Relaxed point defects in ZnLiN (F-43m)

Each is one defect in a periodic cell, named by the atoms that it adds and removes. Nearby atoms may have rearranged, and its site needn't be the most stable one. Unless it was free, the lattice is the bulk crystal's, which may come from another functional.

One N vacancy (Li27N26Zn27), relaxed in r2SCAN:
80
Lattice="7.2952 0 -7.2952 -7.2952 -7.2952 0 0 7.2952 -7.2952" pbc="T T T"
N 3.643 3.643 -13.378
N 6.083 6.083 -13.378
Li 4.863 4.863 -12.153
Li -0.059 -0.059 -12.1
Li 2.49 2.49 -12.1
N 1.219 -1.212 -10.947
N -1.212 1.219 -10.947
N 3.643 1.212 -10.947
N 1.212 3.643 -10.947
N 6.08 3.647 -10.943
N 3.647 6.08 -10.943
Li -0.005 -2.432 -9.727
Li -2.432 -0.005 -9.727
Zn 0.005 0.005 -9.706
Li 2.431 0 -9.729
Li 0 2.431 -9.729
Zn 2.427 2.427 -9.706
Li 4.863 2.437 -9.727
Li 2.437 4.863 -9.727
Zn 4.863 4.863 -9.727
N 1.219 -3.652 -8.507
N -1.215 -1.215 -8.51
N 3.648 -1.216 -8.511
N -3.652 1.219 -8.507
N 1.216 1.216 -8.506
N 6.083 1.212 -8.507
N -1.216 3.648 -8.511
N 3.647 3.647 -8.51
N 1.212 6.083 -8.507
Li -0.059 -4.805 -7.354
Li -4.805 -0.059 -7.354
Li -2.432 -2.432 -7.301
Zn 0.005 -2.41 -7.29
Li 2.431 -2.434 -7.295
Zn -2.41 0.005 -7.29
Li 0.014 0.014 -7.281
Zn 2.438 -0.006 -7.302
Li 4.865 0 -7.295
Li -2.434 2.431 -7.295
Zn -0.006 2.438 -7.302
Li 2.418 2.418 -7.281
Zn 4.842 2.427 -7.29
Zn 2.427 4.842 -7.29
Li 0 4.865 -7.295
N -1.212 -3.652 -6.076
N -3.652 -1.212 -6.076
N 1.216 -1.211 -6.079
N -1.211 1.216 -6.079
N 3.643 1.216 -6.079
N 1.216 3.643 -6.079
Zn -4.857 -4.857 -4.857
Li -2.43 -4.864 -4.864
Zn -0.002 -4.862 -4.862
Li -4.864 -2.43 -4.864
Zn -2.432 -2.432 -4.859
Li 0 -2.434 -4.864
Zn 2.427 -2.41 -4.869
Zn -4.862 -0.002 -4.862
Li -2.434 0 -4.864
Zn -0.006 -0.006 -4.857
Li 2.418 0.014 -4.877
Zn 4.842 0.005 -4.869
Zn -2.41 2.427 -4.869
Li 0.014 2.418 -4.877
Zn 0.005 4.842 -4.869
N 1.216 1.216 -3.652
N -3.647 -3.647 -3.647
N -1.216 -1.216 -3.647
Zn 2.427 0.005 -2.453
Zn 0.005 2.427 -2.453
Li -4.864 -4.864 -2.43
Zn -2.432 -4.859 -2.432
Zn -4.859 -2.432 -2.432
Li -2.432 -2.432 -2.432
Zn -0.004 -2.432 -2.432
Zn -2.432 -0.004 -2.432
Li 0 0 -2.43
Zn -4.862 -4.862 -0.002
Zn -2.432 -2.432 -0.004
Zn -0.002 -0.002 -0.002
